Relaxed crystal structures

BaZrGe3O9 (P-6c2), relaxed in r2SCAN:
{"group": "P-6c2", "cell": {"a": 6.947, "c": 10.492}, "sites": [["Ba", "2a", 0, 0, 0], ["Zr", "2c", "1/3", "2/3", 0], ["Ge", "6k", 0.4386, 0.0428, 0.25], ["O", "6k", 0.4021, 0.2772, 0.25], ["O", "12l", 0.0979, 0.4059, 0.1118]]}

MgTiGe3O9 (P-1), relaxed in r2SCAN:
{"group": "P-1", "cell": {"a": 5.442, "b": 6.898, "c": 8.706, "alpha": 96.66, "beta": 113.26, "gamma": 108.7}, "sites": [["Ge", "1a", 0, 0, 0], ["Ge", "1c", 0, 0.5, 0], ["Ge", "2i", 0.5654, 0.3444, 0.2126], ["Ge", "2i", 0.5545, 0.8381, 0.2034], ["Mg", "2i", 0.1608, 0.6894, 0.4206], ["Ti", "2i", 0.1463, 0.1894, 0.4209], ["O", "2i", 0.7451, 0.0014, 0.4398], ["O", "2i", 0.7801, 0.3178, 0.7844], ["O", "2i", 0.3449, 0.6485, 0.9761], ["O", "2i", 0.912, -0.0151, 0.1995], ["O", "2i", 0.4707, 0.3082, 0.4013], ["O", "2i", 0.9357, 0.3619, 0.3599], ["O", "2i", 0.3915, 0.0386, 0.1309], ["O", "2i", 0.8297, 0.7034, 0.9241], ["O", "2i", 0.2769, 0.3551, 0.6916]]}

ScAlGe3O9 (P-1), relaxed in r2SCAN:
{"group": "P-1", "cell": {"a": 5.431, "b": 6.827, "c": 8.827, "alpha": 92.87, "beta": 114.81, "gamma": 108.56}, "sites": [["Ge", "1a", 0, 0, 0], ["Ge", "1c", 0, 0.5, 0], ["Ge", "2i", 0.5732, 0.3367, 0.2073], ["Ge", "2i", 0.5633, 0.8277, 0.2045], ["Sc", "2i", 0.1772, 0.7227, 0.4242], ["Al", "2i", 0.1522, 0.1887, 0.3882], ["O", "2i", 0.7153, -0.0451, 0.4451], ["O", "2i", 0.7735, 0.3413, 0.7839], ["O", "2i", 0.3337, 0.6644, 0.9746], ["O", "2i", 0.9168, 0.9857, 0.2001], ["O", "2i", 0.4846, 0.3203, 0.3899], ["O", "2i", 0.9496, 0.3513, 0.3716], ["O", "2i", 0.3939, 0.0321, 0.1389], ["O", "2i", 0.8281, 0.7081, 0.9364], ["O", "2i", 0.2703, 0.372, 0.7259]]}

Al2Ge3O9 (P-1), relaxed in r2SCAN:
{"group": "P-1", "cell": {"a": 5.269, "b": 6.814, "c": 8.385, "alpha": 97.74, "beta": 111.37, "gamma": 108.41}, "sites": [["Ge", "1a", 0, 0, 0], ["Ge", "1c", 0, 0.5, 0], ["Ge", "2i", 0.5635, 0.3442, 0.2205], ["Ge", "2i", 0.5641, 0.849, 0.2111], ["Al", "2i", 0.1553, 0.6783, 0.4285], ["Al", "2i", 0.1427, 0.1773, 0.4225], ["O", "2i", 0.7632, 0.0246, 0.4549], ["O", "2i", 0.7808, 0.3113, 0.7691], ["O", "2i", 0.3494, 0.6477, 0.9803], ["O", "2i", 0.9163, 0.9874, 0.2005], ["O", "2i", 0.4906, 0.3076, 0.4187], ["O", "2i", 0.9523, 0.3699, 0.3647], ["O", "2i", 0.3946, 0.0395, 0.1318], ["O", "2i", 0.8306, 0.6977, 0.9178], ["O", "2i", 0.259, 0.3473, 0.6795]]}

MgHfGe3O9 (R-3), relaxed in r2SCAN:
{"group": "R-3", "cell": {"a": 4.894, "c": 40.971}, "sites": [["Mg", "6c", 0, 0, 0.1573], ["Hf", "6c", 0, 0, 0.055], ["Ge", "6c", 0, 0, 0.3335], ["Ge", "6c", 0, 0, 0.4461], ["Ge", "6c", 0, 0, 0.7746], ["O", "18f", 0.3528, 0.0008, 0.0252], ["O", "18f", 0.6503, -0.0064, 0.0854], ["O", "18f", 0.3782, 0.0128, 0.1366]]}

MgHfGe3O9 (R-3), relaxed in r2SCANh:
{"group": "R-3", "cell": {"a": 4.878, "c": 40.879}, "sites": [["Mg", "6c", 0, 0, 0.1573], ["Hf", "6c", 0, 0, 0.0551], ["Ge", "6c", 0, 0, 0.3335], ["Ge", "6c", 0, 0, 0.4461], ["Ge", "6c", 0, 0, 0.7747], ["O", "18f", 0.3531, 0.0008, 0.0251], ["O", "18f", 0.6499, -0.0064, 0.0855], ["O", "18f", 0.3782, 0.0127, 0.1366]]}

CaThGe3O9 (R-3), relaxed in r2SCAN:
{"group": "R-3", "cell": {"a": 5.032, "c": 45.225}, "sites": [["Ca", "6c", 0, 0, 0.1551], ["Th", "6c", 0, 0, 0.0548], ["Ge", "6c", 0, 0, 0.3334], ["Ge", "6c", 0, 0, 0.445], ["Ge", "6c", 0, 0, 0.7759], ["O", "18f", 0.3734, 0.0002, 0.0232], ["O", "18f", 0.6341, -0.0031, 0.0873], ["O", "18f", 0.4031, 0.0065, 0.1345]]}

MgTiGe3O9 (R-3), relaxed in r2SCAN:
{"group": "R-3", "cell": {"a": 4.861, "c": 39.488}, "sites": [["Mg", "6c", 0, 0, 0.1569], ["Ti", "6c", 0, 0, 0.054], ["Ge", "6c", 0, 0, 0.3336], ["Ge", "6c", 0, 0, 0.444], ["Ge", "6c", 0, 0, 0.7722], ["O", "18f", 0.3426, 0.0014, 0.0258], ["O", "18f", 0.6627, -0.0067, 0.0828], ["O", "18f", 0.3798, 0.0127, 0.1355]]}

MgThGe3O9 (R-3), relaxed in r2SCAN:
{"group": "R-3", "cell": {"a": 4.953, "c": 44.096}, "sites": [["Mg", "6c", 0, 0, 0.1579], ["Th", "6c", 0, 0, 0.0572], ["Ge", "6c", 0, 0, 0.3334], ["Ge", "6c", 0, 0, 0.4499], ["Ge", "6c", 0, 0, 0.779], ["O", "18f", 0.3714, 0.0003, 0.024], ["O", "18f", 0.6271, -0.0063, 0.0905], ["O", "18f", 0.3754, 0.013, 0.1387]]}

LaAlGe3O9 (R-3), relaxed in r2SCAN:
{"group": "R-3", "cell": {"a": 4.94, "c": 44.995}, "sites": [["Al", "6c", 0, 0, 0.16], ["La", "6c", 0, 0, 0.0539], ["Ge", "6c", 0, 0, 0.3334], ["Ge", "6c", 0, 0, 0.4513], ["Ge", "6c", 0, 0, 0.7794], ["O", "18f", 0.38, 0.0003, 0.0239], ["O", "18f", 0.6262, -0.0106, 0.0959], ["O", "18f", 0.3609, 0.0262, 0.1433]]}

MgHfGe3O9 (R-3), relaxed in r2SCAN:
{"group": "R-3", "cell": {"a": 4.892, "c": 81.891}, "sites": [["Mg", "6c", 0, 0, 0.1342], ["Mg", "6c", 0, 0, 0.4762], ["Hf", "6c", 0, 0, 0.0276], ["Hf", "6c", 0, 0, 0.0827], ["Ge", "6c", 0, 0, 0.3333], ["Ge", "6c", 0, 0, 0.3884], ["Ge", "6c", 0, 0, 0.7218], ["Ge", "6c", 0, 0, 0.7782], ["Ge", "6c", 0, 0, 0.4424], ["Ge", "6c", 0, 0, 0.1688], ["O", "18f", 0.6484, 0, 0.0126], ["O", "18f", 0.3515, 0.0003, 0.0425], ["O", "18f", 0.6471, -0.0005, 0.0677], ["O", "18f", 0.3499, 0.0064, 0.0978], ["O", "18f", 0.6224, -0.0125, 0.1235], ["O", "18f", 0.7086, 0.6844, 0.1536]]}

MgHfGe3O9 (P-1), relaxed in r2SCAN:
{"group": "P-1", "cell": {"a": 5.516, "b": 6.919, "c": 8.835, "alpha": 94.91, "beta": 113.53, "gamma": 109.48}, "sites": [["Ge", "1a", 0, 0, 0], ["Ge", "1c", 0, 0.5, 0], ["Ge", "2i", 0.5609, 0.3448, 0.2082], ["Ge", "2i", 0.5703, 0.8463, 0.1973], ["Hf", "2i", 0.1742, 0.7086, 0.4254], ["Mg", "2i", 0.1439, 0.188, 0.4086], ["O", "2i", 0.7281, 0.9967, 0.4345], ["O", "2i", 0.7716, 0.3205, 0.7856], ["O", "2i", 0.3395, 0.6534, 0.9761], ["O", "2i", 0.9098, 0.9796, 0.1887], ["O", "2i", 0.4976, 0.3257, 0.4001], ["O", "2i", 0.9379, 0.3757, 0.3594], ["O", "2i", 0.3919, 0.0405, 0.1338], ["O", "2i", 0.8302, 0.7001, 0.9265], ["O", "2i", 0.2762, 0.3546, 0.7073]]}
